Relaxed structures from a DFT study of Cl on O's site in amorphous Ga-Zn oxide (Ga:Zn = 2:1)

They can include metastable forms and reference structures, such as a clean host or a free molecule. Learned potentials proposed many of the starting structures, and made any amorphous part.

A periodic cell (ClGa48O95Zn24, charge -1), relaxed in HSE06:
168
Lattice="12.7739 0 0 0 12.7739 0 0 0 12.7739" pbc="T T T"
Ga 8.937 1.652 0.082
Ga 0.87 4.607 0.149
O 7.094 4.918 0.31
Ga 4.656 11.717 0.346
O 2.812 11.569 0.392
Ga 3.647 5.522 0.53
Ga 9.106 11.486 0.49
Ga 4.211 8.522 0.644
Ga 1.951 10.007 0.948
Zn 3.561 2.853 0.968
O 10.774 7.954 0.977
O 0.082 10.059 1.013
O 12.707 0.93 1.096
Ga 7.063 9.036 1.128
O 9.835 0.271 1.208
Zn 1.698 0.132 1.322
Ga 11.503 6.319 1.254
O 2.237 4.429 1.426
O 7.76 10.695 1.42
O 7.895 2.437 1.453
Zn 8.369 5.913 1.622
O 3.073 1.29 1.739
Ga 6.553 3.807 1.713
O 12.651 3.87 1.777
O 10.138 5.132 1.821
O 5.349 12.333 1.909
O 8.206 7.801 1.965
O 5.574 8.412 2.03
Ga 11.293 0.74 2.235
O 3.007 8.931 2.164
O 4.241 5.875 2.312
O 5.1 2.997 2.398
O 10.405 10.207 2.444
Ga 9.769 8.522 2.48
O 12.687 6.57 2.578
Ga 12.307 10.687 2.736
O 1.317 11.52 2.714
Ga 11.111 3.872 2.786
O 7.068 5.173 2.92
Zn 4.529 1.101 2.97
O 10.392 2.19 3.01
Ga 8.55 1.771 3.078
Ga 1.139 4.502 3.055
Zn 3 7.183 3.136
Ga 6.538 11.888 3.223
Zn 6.057 6.962 3.369
O 8.179 12.772 3.438
O 11.513 12.238 3.49
Zn 4.1 4.333 3.564
Zn 4.569 9.478 3.589
Zn 9.629 11.491 3.749
O 2.368 3.377 3.901
O 10.234 7.496 3.998
Ga 12.114 7.513 4.006
O 12.702 9.318 3.978
O 6.247 10.323 4.042
O 1.864 5.947 4.056
O 12.092 4.237 4.303
Ga 2.135 11.958 4.27
O 5.595 0.337 4.471
O 7.804 2.606 4.483
O 4.393 7.607 4.519
Zn 7.175 4.413 4.73
O 3.365 10.652 4.683
O 2.867 0.766 4.848
O 7.322 7.635 4.793
O 5.237 4.472 5.153
Ga 8.906 6.99 5.347
O 9.093 10.475 5.258
Ga 2.103 2.416 5.394
Zn 7.352 9.529 5.376
Zn 7.1 1.106 5.468
O 0.807 11.64 5.551
Ga 1.21 5.946 5.745
O 12.646 7.229 5.727
Ga 0.269 9.857 5.711
O 0.353 1.811 5.808
O 8.652 5.179 5.766
Ga 12.105 3.42 5.965
Zn 4.39 0.404 6.094
Ga 4.216 7.177 6.269
O 0.988 4.264 6.409
Ga 12.735 0.167 6.512
Ga 3.287 10.271 6.455
O 10.432 2.833 6.609
Ga 5.012 3.477 6.643
O 10.941 12.627 6.645
O 8.275 0.245 6.708
O 1.693 9.343 6.734
O 11.594 9.828 6.748
Ga 10.12 10.901 6.688
O 3.272 2.859 6.787
O 5.729 1.715 6.896
O 2.496 6.649 6.871
O 9.435 7.854 6.883
O 4.229 8.892 7.101
Ga 9.724 1.202 7.235
Zn 11.352 7.913 7.219
Ga 9.224 4.305 7.296
O 3.45 11.879 7.33
O 6.906 9.725 7.378
Cl 11.315 5.319 7.49
O 5.414 6.715 7.545
O 6.222 4.069 7.898
Zn 2.183 3.914 8.033
Ga 1.748 7.985 8.015
Zn 7.533 11.644 7.962
Ga 8.443 8.751 8.214
O 9.175 10.594 8.232
O 8.508 2.69 8.279
Ga 5.633 8.574 8.292
O 0.513 12.709 8.292
Ga 6.625 2.161 8.535
Ga 6.702 5.803 8.604
O 12.745 8.007 8.622
O 8.599 5.434 8.702
Ga 2.228 11.942 8.735
O 0.741 2.886 8.85
O 10.317 0.971 9.075
O 7.091 7.676 9.081
O 6.892 0.305 9.165
O 3.184 4.659 9.505
O 1.897 10.322 9.454
Ga 11.772 12.672 9.518
O 2.639 7.611 9.557
O 9.53 8.358 9.676
Ga 9.58 2.486 9.826
Zn 0.072 9.742 9.764
O 11.423 10.971 9.805
O 2.81 0.445 9.899
O 0.513 5.642 9.904
Ga 9.684 6.499 9.931
O 4.992 9.329 9.889
Zn 1.333 1.563 10.034
O 5.488 2.426 9.962
Ga 12.643 3.946 9.998
O 10.855 3.727 10.166
Ga 12.011 7.016 10.201
Zn 9.663 10.213 10.318
Zn 4.546 0.88 10.351
Ga 2.3 6.012 10.351
O 6.327 5.268 10.452
Zn 4.662 4.04 10.558
Zn 3.129 9.242 10.56
O 7.579 10.674 10.576
O 12.565 0.751 10.931
Ga 7.072 12.418 10.871
Ga 6.309 9.488 11.132
O 8.334 2.693 11.204
O 12.405 8.517 11.273
Ga 7.69 4.412 11.38
O 9.087 5.594 11.495
O 0.559 3.197 11.701
O 5.404 12.586 11.663
O 8.401 0.075 12.032
Zn 6.302 6.574 11.976
Zn 10.542 4.435 12.069
O 2.13 5.796 12.143
O 7.172 8.255 12.183
O 10.163 10.396 12.257
Ga 12.22 1.825 12.364
O 2.677 8.962 12.383
O 4.396 3.998 12.494
O 12.079 5.574 12.476
O 4.538 6.955 12.505
O 10.568 2.56 12.678
Ga 11.55 9.276 12.693
O 5.289 9.993 12.707
